Relaxed surfaces of ZnGa11N12 (P31m)

Miller indices refer to the conventional cell with roughly a = 5.5 Å, c = 10.4 Å. A slab's termination, or an adsorbate's site, needn't be the most stable one. Unless it was free, the lattice is the bulk crystal's, which may come from another functional.

A (10-10) slab (33 Ga, 36 N and 3 Zn atoms), relaxed in r2SCAN with the first 24 atoms held:
72
Lattice="5.5153 0 0 0 10.3979 0 0 0 26.6839" pbc="T T F"
Zn 2.758 0.008 11.746
N 2.758 2.019 11.746
Ga 4.588 2.602 11.746
N 4.6 4.565 11.746
Ga 2.758 5.197 11.746
N 2.758 7.158 11.746
Ga 4.599 7.806 11.746
N 4.65 9.738 11.746
Ga 0 0.008 13.339
N 0 1.963 13.339
Ga 1.842 2.602 13.332
N 1.836 4.565 13.342
Ga 0 5.199 13.339
N 0 7.148 13.339
Ga 1.837 7.806 13.341
N 1.812 9.738 13.385
Ga 2.758 0.008 14.931
N 2.758 1.963 14.931
Ga 4.6 2.602 14.937
N 4.594 4.565 14.927
Ga 2.758 5.199 14.931
N 2.758 7.148 14.931
Ga 4.594 7.806 14.928
N 4.569 9.738 14.884
N 5.464 1.983 6.95
N 1.84 4.532 6.969
N 5.51 7.127 6.981
N 1.878 9.705 6.97
Zn 0.171 0.105 7.103
Ga 1.627 2.716 7.198
Ga 0.173 5.313 7.19
Ga 1.669 7.895 7.165
Ga 4.57 2.591 8.517
Ga 2.768 5.191 8.52
Ga 4.581 7.81 8.515
Ga 2.776 10.394 8.502
N 2.743 1.95 8.552
N 4.585 4.549 8.559
N 2.764 7.139 8.552
N 4.588 9.755 8.583
N 5.502 1.965 10.149
N 1.842 4.569 10.148
N 5.503 7.155 10.149
N 1.827 9.739 10.095
Ga 0.005 0.005 10.16
Ga 1.831 2.602 10.183
Ga 0.003 5.204 10.173
Ga 1.831 7.804 10.167
Zn 5.513 0.003 16.518
N 5.502 2.026 16.528
Ga 1.823 2.601 16.505
N 1.852 4.568 16.527
Ga 0.006 5.202 16.506
N 5.503 7.162 16.527
Ga 1.833 7.81 16.506
N 1.906 9.744 16.531
N 2.758 1.95 18.125
Ga 4.581 2.597 18.15
N 4.59 4.558 18.128
N 2.753 7.141 18.131
Ga 2.77 5.194 18.165
Ga 4.572 7.798 18.172
N 4.564 9.723 18.192
Ga 2.771 10.392 18.165
Ga 0.153 0.126 19.493
Ga 1.652 2.713 19.49
Ga 0.182 5.309 19.499
Ga 1.647 7.92 19.494
N 5.499 1.944 19.707
N 1.845 4.525 19.707
N 5.507 7.118 19.708
N 1.818 9.735 19.7

A (10-10) slab (33 Ga, 36 N and 3 Zn atoms), relaxed in r2SCAN:
72
Lattice="5.5153 0 0 0 10.3979 0 0 0 26.7699" pbc="T T F"
N 1.819 9.693 6.943
N 5.511 1.94 7.015
N 1.843 4.54 7.011
N 5.495 7.108 7.021
Ga 0.193 0.123 7.201
Ga 1.66 2.722 7.237
Ga 0.171 5.3 7.23
Ga 1.65 7.889 7.211
Zn 2.778 10.389 8.524
N 2.756 1.998 8.602
Ga 4.574 2.582 8.564
N 4.592 4.542 8.602
Ga 2.77 5.186 8.566
N 2.755 7.142 8.597
Ga 4.579 7.795 8.56
N 4.657 9.726 8.582
N 5.506 1.958 10.196
Ga 1.838 2.591 10.212
N 1.843 4.559 10.2
Ga 0.003 5.192 10.219
N 5.504 7.144 10.196
Ga 1.829 7.795 10.218
N 1.825 9.736 10.231
Ga 5.514 10.396 10.202
N 4.578 9.73 11.745
N 2.76 1.954 11.795
Ga 4.602 2.591 11.797
N 4.592 4.556 11.792
Ga 2.756 5.191 11.791
N 2.757 7.14 11.793
Ga 4.594 7.799 11.787
Ga 2.765 10.396 11.785
Zn 0.004 0.002 13.385
N 0.001 2.014 13.385
Ga 1.831 2.594 13.385
N 1.843 4.558 13.385
Ga 0.001 5.191 13.385
N 5.514 7.151 13.385
Ga 1.84 7.8 13.385
N 1.903 9.731 13.385
N 2.76 1.954 14.975
Ga 4.602 2.591 14.973
N 4.592 4.556 14.978
Ga 2.756 5.191 14.979
N 2.757 7.14 14.976
Ga 4.594 7.799 14.983
N 4.578 9.73 15.025
Ga 2.765 10.396 14.985
N 1.825 9.736 16.539
N 5.506 1.958 16.574
Ga 1.838 2.591 16.558
N 1.843 4.559 16.57
Ga 0.003 5.192 16.55
N 5.504 7.144 16.574
Ga 1.829 7.795 16.552
Ga 5.514 10.396 16.568
N 2.756 1.998 18.168
Ga 4.574 2.582 18.206
N 4.592 4.542 18.168
Ga 2.77 5.186 18.204
N 2.755 7.142 18.173
Ga 4.579 7.795 18.21
N 4.657 9.726 18.188
Zn 2.778 10.389 18.246
Ga 1.66 2.722 19.533
Ga 0.171 5.3 19.54
Ga 0.193 0.123 19.569
Ga 1.65 7.889 19.558
N 5.495 7.108 19.749
N 5.511 1.94 19.755
N 1.843 4.54 19.759
N 1.819 9.693 19.827

A (11-20) slab (44 Ga, 48 N and 4 Zn atoms), relaxed in r2SCAN with the first 48 atoms held:
96
Lattice="9.5528 0 0 0 10.3979 0 0 0 23.159" pbc="T T F"
Ga 0 2.602 9.747
N 3.138 9.738 9.728
N 6.415 9.738 9.728
Ga 3.191 2.602 9.758
Ga 6.362 2.602 9.758
N 0 4.565 9.759
N 3.181 4.565 9.752
N 6.372 4.565 9.752
Ga 0 7.806 9.758
Ga 3.181 7.806 9.753
Ga 6.371 7.806 9.753
N 0 9.738 9.808
Ga 1.592 0.008 10.674
Zn 4.776 0.008 10.674
Ga 7.961 0.008 10.674
N 1.592 1.963 10.674
N 4.776 2.019 10.674
N 7.961 1.963 10.674
Ga 1.592 5.199 10.674
Ga 4.776 5.197 10.674
Ga 7.961 5.199 10.674
N 1.592 7.148 10.674
N 7.961 7.148 10.674
N 4.776 7.158 10.674
Ga 1.585 2.602 12.516
Ga 4.776 2.602 12.504
Ga 7.967 2.602 12.516
N 1.596 4.565 12.51
N 4.776 4.565 12.516
N 7.957 4.565 12.51
Ga 1.595 7.806 12.51
Ga 4.776 7.806 12.515
Ga 7.958 7.806 12.51
N 1.639 9.738 12.485
N 7.914 9.738 12.485
N 4.776 9.738 12.566
Zn 0 0.008 13.431
Ga 3.184 0.008 13.431
Ga 6.369 0.008 13.431
N 0 2.019 13.431
N 3.184 1.963 13.431
N 6.369 1.963 13.431
Ga 0 5.197 13.431
Ga 3.184 5.199 13.431
Ga 6.369 5.199 13.431
N 3.184 7.148 13.431
N 6.369 7.148 13.431
N 0 7.158 13.431
N 4.776 4.541 7.023
N 1.597 4.564 7.018
N 7.956 4.564 7.018
N 1.628 9.723 7.007
N 4.776 9.746 7.029
N 7.925 9.723 7.007
Ga 4.776 2.746 7.246
Ga 1.585 2.763 7.25
Ga 7.968 2.763 7.25
Ga 1.597 7.926 7.248
Ga 7.956 7.926 7.248
Ga 4.776 7.945 7.253
Ga 0 5.164 7.833
Ga 3.188 5.165 7.831
Ga 6.364 5.165 7.831
Zn 0 10.379 7.823
Ga 3.189 10.377 7.846
Ga 6.364 10.377 7.846
N 3.18 1.927 7.864
N 6.372 1.927 7.864
N 0 1.973 7.877
N 0 7.121 7.869
N 3.192 7.112 7.869
N 6.361 7.112 7.869
Ga 0 2.571 15.33
Ga 3.184 2.569 15.349
Ga 6.369 2.569 15.349
N 0 4.529 15.319
N 3.184 4.526 15.314
N 6.368 4.526 15.314
N 3.134 9.723 15.286
N 6.419 9.723 15.286
Ga 0 7.785 15.375
Ga 3.175 7.799 15.35
Ga 6.378 7.799 15.35
N 0 9.701 15.42
Ga 1.581 0.145 15.934
Ga 7.972 0.145 15.934
Ga 1.593 5.339 15.941
Ga 7.96 5.339 15.941
Ga 4.776 5.357 15.927
Zn 4.776 0.086 15.991
N 1.59 1.957 16.146
N 4.776 1.97 16.136
N 7.963 1.957 16.146
N 4.776 7.154 16.134
N 1.596 7.131 16.156
N 7.957 7.131 16.156

A (0001) slab (11 Ga, 12 N and 1 Zn atoms), relaxed in r2SCAN with the first 12 atoms held:
24
Lattice="5.5153 0 0 -2.7576 4.7764 0 0 0 22.3827" pbc="T T F"
N 1.843 0 9.572
N -0.921 1.596 9.572
N 1.836 3.181 9.572
Ga 0 0 10.204
Ga 2.758 1.592 10.206
Ga 0 3.184 10.206
N 0 0 12.165
N 2.758 1.592 12.155
N 0 3.184 12.155
Ga 1.842 0 12.813
Ga -0.921 1.595 12.813
Ga 1.837 3.181 12.813
N 2.758 1.592 7.149
N 0 3.184 7.149
N 0 0 7.154
Ga 1.839 0 7.497
Ga -0.92 1.593 7.497
Ga 1.838 3.184 7.497
N 1.889 0 14.869
N -0.945 1.636 14.869
N 1.813 3.14 14.869
Zn 0 0 15.222
Ga 2.758 1.592 15.292
Ga 0 3.184 15.292

A (20-21) slab (55 Ga, 60 N and 5 Zn atoms), relaxed in r2SCAN with the first 56 atoms held:
120
Lattice="5.5153 0 0 2.7576 21.3373 0 0 0 27.6578" pbc="T T F"
Ga 1.842 1.112 11.175
N 4.65 8.421 11.228
Zn 2.758 9.073 11.377
N 5.515 16.388 11.424
N 1.836 3.023 11.625
Ga 7.352 17.03 11.569
Ga 5.515 3.642 11.764
N 2.758 11.032 11.828
Ga 4.588 11.601 11.958
N 7.327 18.922 11.958
N 5.515 5.541 12.2
Ga 5.515 19.563 12.153
Ga 1.837 6.182 12.35
N 4.6 13.514 12.398
Ga 2.758 14.13 12.539
N 2.758 0.132 12.591
Ga 4.6 0.752 12.741
N 1.812 8.055 12.825
Ga 5.515 8.716 12.929
N 2.758 16.041 12.978
Ga 4.599 16.673 13.123
N 4.594 2.668 13.17
Ga 2.758 3.285 13.315
N 5.515 10.622 13.367
Ga 1.842 11.246 13.503
N 4.65 18.556 13.555
Zn 2.758 19.207 13.705
N 2.758 5.185 13.752
Ga 4.594 5.827 13.896
N 1.836 13.157 13.953
Ga 5.515 13.776 14.091
N 2.758 21.166 14.155
Ga 1.831 0.397 14.286
N 4.569 7.719 14.286
Ga 2.758 8.36 14.481
N 5.515 15.675 14.527
N 1.843 2.311 14.725
Ga 7.352 16.316 14.678
Ga 5.515 2.927 14.867
N 2.758 10.266 14.919
Ga 4.6 10.886 15.068
N 7.327 18.189 15.152
N 5.515 4.838 15.306
Ga 5.515 18.85 15.257
Ga 1.842 5.47 15.451
N 4.594 12.802 15.498
Ga 2.758 13.419 15.643
N 5.515 20.756 15.694
Ga 4.6 0.042 15.831
N 1.892 7.352 15.883
Zn 5.515 8.004 16.033
N 2.758 15.319 16.079
Ga 4.594 15.961 16.224
N 4.594 1.954 16.28
Ga 2.758 2.572 16.419
N 5.515 9.963 16.483
N 5.359 4.183 5.74
N 4.667 4.146 6.627
Ga 2.53 4.78 7.17
N 2.781 6.529 7.518
Ga 4.401 7.341 7.92
N 4.569 9.13 8.113
Ga 1.351 1.629 8.449
N 1.771 3.646 8.459
Ga 2.907 9.874 8.504
N 2.75 11.684 8.705
Ga 5.597 4.406 8.884
N 5.515 6.259 9.052
Ga 4.416 12.39 9.097
Ga 1.834 6.93 9.202
N 4.601 14.203 9.29
N 2.749 0.989 9.461
Ga 4.562 1.407 9.537
N 1.795 8.78 9.555
Ga 2.937 14.924 9.671
Ga 5.519 9.423 9.785
N 2.75 16.735 9.889
N 4.583 3.363 10.041
Ga 2.761 3.978 10.226
N 5.526 11.318 10.242
Ga 4.414 17.449 10.274
Ga 1.836 11.961 10.38
N 4.578 19.269 10.488
N 2.741 5.886 10.615
N 1.827 13.869 10.822
Ga 4.57 6.571 10.855
Ga 5.527 14.501 10.945
Ga 2.906 19.938 10.852
N 5.495 0.495 11.017
N 4.581 17.866 16.641
Ga 1.831 10.612 16.655
N 2.752 4.481 16.873
Ga 2.764 18.463 16.85
Ga 4.582 5.117 16.979
N 1.858 12.44 17.021
Ga 5.729 13.262 16.977
N 2.752 20.388 17.264
Ga 4.585 20.982 17.43
N 4.533 7.038 17.588
Ga 2.65 7.602 17.6
N 5.51 14.97 17.597
Ga 7.189 15.753 17.605
N 1.818 1.589 17.832
Ga 4.305 9.849 17.79
Ga 5.509 2.173 18.001
N 2.604 9.489 18.089
N 7.378 17.472 18.207
Zn 5.671 18.288 18.258
N 5.512 4.105 18.437
Ga 1.841 4.654 18.583
Ga 7.151 20.816 18.761
N 5.461 20.086 18.858
N 1.766 6.608 19.034
Ga 5.455 6.847 19.217
N 4.605 1.217 19.392
Ga 2.91 1.96 19.353
N 2.74 3.7 19.99
Ga 4.462 4.388 20.022
Zn 2.916 6.571 20.494
N 4.689 6.12 20.765
